Relaxed surfaces of Ni5AlGe (P4/mmm)

Miller indices refer to the conventional cell with roughly a = 3.6 Å, c = 6.4 Å. A slab's termination, or an adsorbate's site, needn't be the most stable one. Unless it was free, the lattice is the bulk crystal's, which may come from another functional.

A (001) slab (4 Al, 4 Ge and 20 Ni atoms), relaxed in RPBE:
28
Lattice="5.1874 0 0 0 5.1874 0 0 0 27.1254" pbc="T T F"
Ge 0 0 7.286
Ni 1.377 1.377 8.553
Ni 3.811 1.377 8.553
Ni 1.377 3.811 8.553
Ni 3.811 3.811 8.553
Ni 0 0 10.195
Al 2.594 0 10.29
Al 0 2.594 10.29
Ni 2.594 2.594 10.35
Ni 1.272 1.272 12.037
Ni 3.915 1.272 12.037
Ni 1.272 3.915 12.037
Ni 3.915 3.915 12.037
Ge 2.594 2.594 13.507
Ge 0 0 13.618
Ni 1.322 1.322 15.089
Ni 3.866 1.322 15.089
Ni 1.322 3.866 15.089
Ni 3.866 3.866 15.089
Ni 0 0 16.775
Al 2.594 0 16.835
Al 0 2.594 16.835
Ni 2.594 2.594 16.93
Ni 1.217 1.217 18.572
Ni 3.97 1.217 18.572
Ni 1.217 3.97 18.572
Ni 3.97 3.97 18.572
Ge 2.594 2.594 19.84

A (001) slab with C added as an adsorbate (8 Al, 1 C, 8 Ge and 40 Ni atoms), relaxed in RPBE with the first 30 atoms held:
57
Lattice="5.1874 5.1874 0 -5.1874 5.1874 0 0 0 27.1254" pbc="T T F"
Ge 0 0 6.036
Ge 0 5.187 6.036
Ni -1.377 1.377 7.303
Ni 1.377 1.377 7.303
Ni -3.811 3.811 7.303
Ni -1.377 3.811 7.303
Ni 1.377 3.811 7.303
Ni 3.811 3.811 7.303
Ni -1.377 6.564 7.303
Ni 1.377 6.564 7.303
Ni 0 0 8.945
Ni 0 5.187 8.945
Al 0 2.594 9.04
Al -2.594 5.187 9.04
Al 2.594 5.187 9.04
Al 0 7.781 9.04
Ni -2.594 2.594 9.1
Ni 2.594 2.594 9.1
Ni -1.272 1.272 10.787
Ni 1.272 1.272 10.787
Ni -3.915 3.915 10.787
Ni -1.272 3.915 10.787
Ni 1.272 3.915 10.787
Ni 3.915 3.915 10.787
Ni -1.272 6.459 10.787
Ni 1.272 6.459 10.787
Ge -2.594 2.594 12.257
Ge 2.594 2.594 12.257
Ge 0 0 12.368
Ge 0 5.187 12.368
Ni -1.314 1.314 13.847
Ni 1.314 1.314 13.847
Ni -3.874 3.874 13.847
Ni -1.32 3.868 13.831
Ni 1.32 3.868 13.831
Ni 3.874 3.874 13.847
Ni -1.32 6.507 13.831
Ni 1.32 6.507 13.831
Ni 0 0 15.56
Ni -2.594 2.594 15.642
Al 0 2.63 15.593
Ni 2.594 2.594 15.642
Al -2.557 5.187 15.593
Ni 0 5.187 15.563
Al 2.557 5.187 15.593
Al 0 7.745 15.593
Ni -1.294 1.294 17.357
Ni 1.294 1.294 17.357
Ni -3.894 3.894 17.357
Ni -1.256 3.931 17.352
Ni 1.256 3.931 17.352
Ni 3.894 3.894 17.357
Ni -1.256 6.444 17.352
Ni 1.256 6.444 17.352
C 0 0 17.542
Ge -2.594 2.594 18.811
Ge 2.594 2.594 18.811

A (001) slab with O added as an adsorbate (8 Al, 8 Ge, 40 Ni and 1 O atoms), relaxed in RPBE with the first 30 atoms held:
57
Lattice="5.1874 5.1874 0 -5.1874 5.1874 0 0 0 27.1254" pbc="T T F"
Ge 0 0 6.036
Ge 0 5.187 6.036
Ni -1.377 1.377 7.303
Ni 1.377 1.377 7.303
Ni -3.811 3.811 7.303
Ni -1.377 3.811 7.303
Ni 1.377 3.811 7.303
Ni 3.811 3.811 7.303
Ni -1.377 6.564 7.303
Ni 1.377 6.564 7.303
Ni 0 0 8.945
Ni 0 5.187 8.945
Al 0 2.594 9.04
Al -2.594 5.187 9.04
Al 2.594 5.187 9.04
Al 0 7.781 9.04
Ni -2.594 2.594 9.1
Ni 2.594 2.594 9.1
Ni -1.272 1.272 10.787
Ni 1.272 1.272 10.787
Ni -3.915 3.915 10.787
Ni -1.272 3.915 10.787
Ni 1.272 3.915 10.787
Ni 3.915 3.915 10.787
Ni -1.272 6.459 10.787
Ni 1.272 6.459 10.787
Ge -2.594 2.594 12.257
Ge 2.594 2.594 12.257
Ge 0 0 12.368
Ge 0 5.187 12.368
Ni -1.32 1.32 13.842
Ni 1.32 1.32 13.842
Ni -3.867 3.867 13.842
Ni -1.322 3.865 13.837
Ni 1.322 3.865 13.837
Ni 3.867 3.867 13.842
Ni -1.322 6.51 13.837
Ni 1.322 6.51 13.837
Ni 0 0 15.54
Ni 0 5.187 15.467
Al 0 2.591 15.597
Al -2.597 5.187 15.597
Al 2.597 5.187 15.597
Al 0 7.784 15.597
Ni -2.594 2.594 15.69
Ni 2.594 2.594 15.69
Ni -1.231 1.231 17.33
Ni 1.231 1.231 17.33
Ni -3.957 3.957 17.33
Ni 3.957 3.957 17.33
Ni -1.232 3.956 17.364
Ni 1.232 3.956 17.364
Ni -1.232 6.419 17.364
Ni 1.232 6.419 17.364
O 0 5.187 18.221
Ge -2.594 2.594 18.656
Ge 2.594 2.594 18.656
